Relaxed surfaces of BeAl2Se4 (Fd-3m)

Miller indices refer to the conventional cell with roughly a = 10.3 Å. A slab's termination, or an adsorbate's site, needn't be the most stable one. Unless it was free, the lattice is the bulk crystal's, which may come from another functional.

A (111) slab (8 Al, 4 Be and 16 Se atoms), relaxed in PBEsol with the first 11 atoms held:
28
Lattice="7.2554 0 0 -3.6277 6.2833 0 0 0 25.0275" pbc="T T F"
Se 1.814 3.142 11.345
Se 3.675 0.027 11.384
Se 7.208 0.027 11.384
Se 5.442 3.087 11.384
Be -1.814 5.236 12.143
Al 5.442 1.047 12.884
Be 1.814 3.142 13.624
Se -0.047 2.067 14.384
Se 3.675 2.067 14.384
Se -1.814 5.236 14.423
Se 1.814 5.291 14.384
Al 1.814 3.142 6.87
Se 1.814 1.105 8.417
Se 0.05 4.16 8.417
Se 3.577 4.16 8.417
Be -1.814 5.236 8.354
Se 5.442 1.047 8.516
Al -0.05 2.066 9.932
Al 3.678 2.066 9.932
Al 1.814 5.294 9.932
Al -1.814 3.157 15.956
Al -3.615 6.276 15.956
Al -0.013 6.276 15.956
Be 1.814 3.142 17.124
Se 5.442 1.047 17.323
Se 1.814 1.004 17.397
Se -0.037 4.21 17.397
Se 3.665 4.21 17.397

A (211) slab (20 Al, 10 Be and 40 Se atoms), relaxed in PBEsol:
70
Lattice="7.2554 0 0 0 17.772 0 0 0 24.447" pbc="T T F"
Se 0.233 7.657 6.648
Se 3.503 7.658 6.648
Se 1.868 4.642 7.625
Al 5.496 7.334 7.671
Be 1.868 7.009 7.851
Se 1.868 13.631 7.919
Se 5.496 13.482 7.984
Se 5.496 4.746 8.083
Se 3.843 1.357 8.725
Se 7.149 1.356 8.725
Be 1.868 11.619 8.849
Al 0.196 3.72 8.976
Al 3.541 3.721 8.977
Se 0.056 10.473 9.008
Se 3.68 10.473 9.007
Al 0.021 14.626 9.197
Al 3.715 14.626 9.197
Al 1.868 0.8 9.878
Al 5.496 11.838 9.915
Se 5.496 16.256 9.99
Be 5.496 0.754 10.149
Se 5.496 7.576 10.149
Se 1.869 16.2 10.139
Se 1.868 7.526 10.251
Be 5.496 5.387 10.372
Al 0.066 9.068 11.039
Al 3.671 9.068 11.039
Se 3.785 13.32 11.225
Se 7.207 13.32 11.225
Se 0.052 4.436 11.258
Se 3.686 4.436 11.258
Se 1.868 1.365 12.197
Al 1.869 5.924 12.223
Se 5.496 10.389 12.156
Be 1.869 12.729 12.158
Al 5.496 14.81 12.223
Se 5.496 1.459 12.291
Se 1.868 10.483 12.25
Be 1.869 16.891 12.289
Se 0.052 7.412 13.189
Se 3.686 7.412 13.189
Se 3.785 16.3 13.222
Se 7.207 16.3 13.222
Al 0.066 2.78 13.408
Al 3.671 2.78 13.408
Be 5.496 6.461 14.075
Se 1.868 4.322 14.196
Se 5.496 4.272 14.298
Be 5.496 11.094 14.298
Se 1.869 13.42 14.308
Al 5.496 0.01 14.532
Se 5.496 13.364 14.457
Al 1.868 11.048 14.569
Al 0.021 14.994 15.25
Al 3.715 14.994 15.25
Se 0.056 1.375 15.439
Se 3.68 1.375 15.439
Al 0.196 8.128 15.471
Al 3.541 8.127 15.47
Be 1.868 0.229 15.598
Se 3.843 10.491 15.722
Se 7.149 10.492 15.722
Se 5.496 7.102 16.364
Se 1.868 15.989 16.528
Se 5.496 16.138 16.463
Be 1.868 4.839 16.596
Al 5.496 4.514 16.776
Se 1.868 7.206 16.822
Se 0.233 4.191 17.799
Se 3.503 4.19 17.799

A (311) slab (32 Al, 16 Be and 64 Se atoms), relaxed in PBEsol:
112
Lattice="12.5667 0 0 4.1889 13.893 0 0 0 26.2948" pbc="T T F"
Se 7.327 1.82 7.366
Se 10.348 11.794 7.367
Se 8.532 4.978 7.47
Se 9.593 8.495 7.471
Se 1.309 1.513 7.625
Se 3.373 8.442 7.613
Se 4.341 12.017 7.734
Se 2.194 4.961 7.805
Al 7.84 7.106 8
Al 10.636 13.841 8.415
Al 10.41 6.331 8.564
Be 12.054 1.988 8.731
Be 14.148 9.052 8.724
Al 3.058 2.83 8.774
Be 7.392 3.39 8.791
Al 3.954 6.324 8.767
Al 5.018 9.932 8.756
Be 9.505 10.459 8.786
Al 6.198 13.31 8.766
Se 10.464 0.629 9.11
Se 13.636 11.074 9.108
Se 5.188 4.156 9.231
Se 11.579 4.153 9.232
Se 12.602 7.478 9.228
Se 7.258 11.035 9.226
Se 4.185 0.625 9.314
Se 6.097 7.641 9.425
Al 15.629 12.375 9.864
Al 13.646 5.323 10.028
Se 11.472 13.596 10.749
Se 8.399 3.173 10.845
Se 9.466 6.614 10.82
Se 10.485 10.078 10.832
Se 2.099 3.19 10.976
Se 3.087 6.587 10.994
Se 4.147 10.204 10.973
Se 5.179 13.528 10.951
Be 5.188 0.324 11.349
Be 7.321 7.27 11.335
Al 9.45 0.97 11.374
Al 12.571 11.35 11.36
Al 11.549 7.921 11.547
Al 4.237 4.387 11.636
Al 10.485 4.367 11.559
Al 6.303 11.377 11.624
Be 3.128 8.554 12.098
Be 1.079 1.542 12.156
Se 14.571 12.665 12.174
Se 11.472 2.208 12.349
Se 12.507 5.694 12.266
Se 13.546 9.196 12.344
Se 6.268 5.64 12.45
Se 7.337 9.211 12.442
Se 5.208 2.26 12.514
Se 8.313 12.598 12.504
Al 9.433 10.461 13.137
Al 7.322 3.432 13.158
Se 8.443 1.295 13.79
Se 10.488 8.253 13.845
Se 11.547 11.633 13.78
Se 9.419 4.682 13.853
Se 5.283 11.685 13.946
Se 3.21 4.697 13.951
Se 4.249 8.199 14.029
Se 2.185 1.228 14.12
Be 15.677 12.351 14.139
Be 13.628 5.339 14.197
Al 10.453 2.516 14.67
Al 5.206 5.972 14.748
Al 6.271 9.526 14.736
Al 12.519 9.506 14.659
Al 4.184 2.543 14.935
Al 7.306 12.923 14.92
Be 11.567 13.569 14.946
Be 9.434 6.623 14.96
Se 11.577 0.364 15.344
Se 12.609 3.689 15.322
Se 13.669 7.306 15.3
Se 14.657 10.703 15.319
Se 8.357 10.72 15.45
Se 5.284 0.297 15.546
Se 6.27 3.815 15.463
Se 7.29 7.279 15.474
Al 3.11 8.57 16.267
Al 1.127 1.518 16.431
Se 10.658 6.252 16.87
Se 12.57 13.268 16.98
Se 9.498 2.858 17.069
Se 4.154 6.415 17.067
Se 5.177 9.74 17.063
Se 11.568 9.737 17.064
Se 3.12 2.819 17.186
Se 6.291 13.264 17.185
Al 10.557 0.583 17.529
Be 7.251 3.434 17.508
Al 11.738 3.961 17.539
Al 12.801 7.569 17.528
Be 9.364 10.503 17.504
Al 13.698 11.063 17.52
Be 2.608 4.841 17.571
Be 4.702 11.905 17.564
Al 6.346 7.562 17.731
Al 6.12 0.052 17.88
Al 8.915 6.787 18.294
Se 14.562 8.932 18.49
Se 12.415 1.876 18.561
Se 13.383 5.451 18.682
Se 15.447 12.38 18.67
Se 7.162 5.398 18.824
Se 8.223 8.915 18.825
Se 6.407 2.099 18.928
Se 9.428 12.073 18.929

A (210) slab (20 Al, 10 Be and 40 Se atoms), relaxed in PBEsol with the first 22 atoms held:
70
Lattice="10.2607 0 0 -5.1303 11.4718 0 0 0 25.4517" pbc="T T F"
Be 3.848 6.309 11.02
Se 0.034 10.31 11.549
Se 2.532 4.544 11.609
Al 0 4.589 11.594
Se 7.729 4.634 11.579
Al 2.565 10.325 11.594
Se 5.097 10.34 11.639
Be 6.413 2.868 12.167
Al 0 1.147 12.741
Se 2.532 1.192 12.726
Al -2.565 6.883 12.741
Se -0.034 6.868 12.696
Se 7.729 1.102 12.756
Se 5.164 6.898 12.786
Be -1.283 10.898 13.314
Se 0.034 3.427 13.843
Al 2.565 3.442 13.888
Se 5.097 3.457 13.933
Se -2.599 9.132 13.903
Se 2.599 9.222 13.873
Al 5.13 9.177 13.888
Be 1.283 7.457 14.462
Se 0.053 2.093 6.896
Se 4.765 1.408 7.003
Al 2.363 1.534 7.505
Se 7.573 3.621 7.877
Se 5.107 9.261 7.874
Se 0.42 9.199 8.096
Be 0.482 3.727 8.362
Se 2.643 3.745 8.351
Al 5.252 3.424 8.486
Al 2.883 9.408 8.535
Be 8.913 1.946 8.633
Se 5.115 5.796 9.107
Al -0.002 11.441 9.115
Se -0.217 5.681 9.212
Se 7.657 0.199 9.3
Se -2.572 11.431 9.314
Al 7.532 5.601 9.385
Be -4.088 9.677 9.715
Se -2.526 7.97 10.316
Al -0.002 8.097 10.361
Se 5.102 2.17 10.528
Al 2.616 2.302 10.477
Se 0.046 2.353 10.451
Se 2.529 8.01 10.502
Se 2.586 5.738 14.95
Se 5.192 0.126 14.979
Se 5.13 11.437 15.02
Al 5.121 5.727 15.133
Se 7.613 5.798 15.12
Al 7.697 0.052 15.162
Be -1.348 3.936 15.673
Se -0.113 7.879 16.032
Al 5.245 2.512 16.103
Be 1.863 0.304 16.161
Se 2.727 2.275 16.225
Se 5.048 8.03 16.233
Se 7.642 2.204 16.442
Al -2.647 7.963 16.551
Al -0.041 10.114 16.827
Al 2.445 4.787 17.166
Se 4.899 4.566 17.406
Be 3.094 8.327 17.386
Se 0.066 4.224 17.475
Se -2.374 10.334 17.495
Se 2.284 10.347 17.488
Al -0.091 6.524 18.052
Se 2.274 6.773 18.683
Se -2.203 7.11 18.784
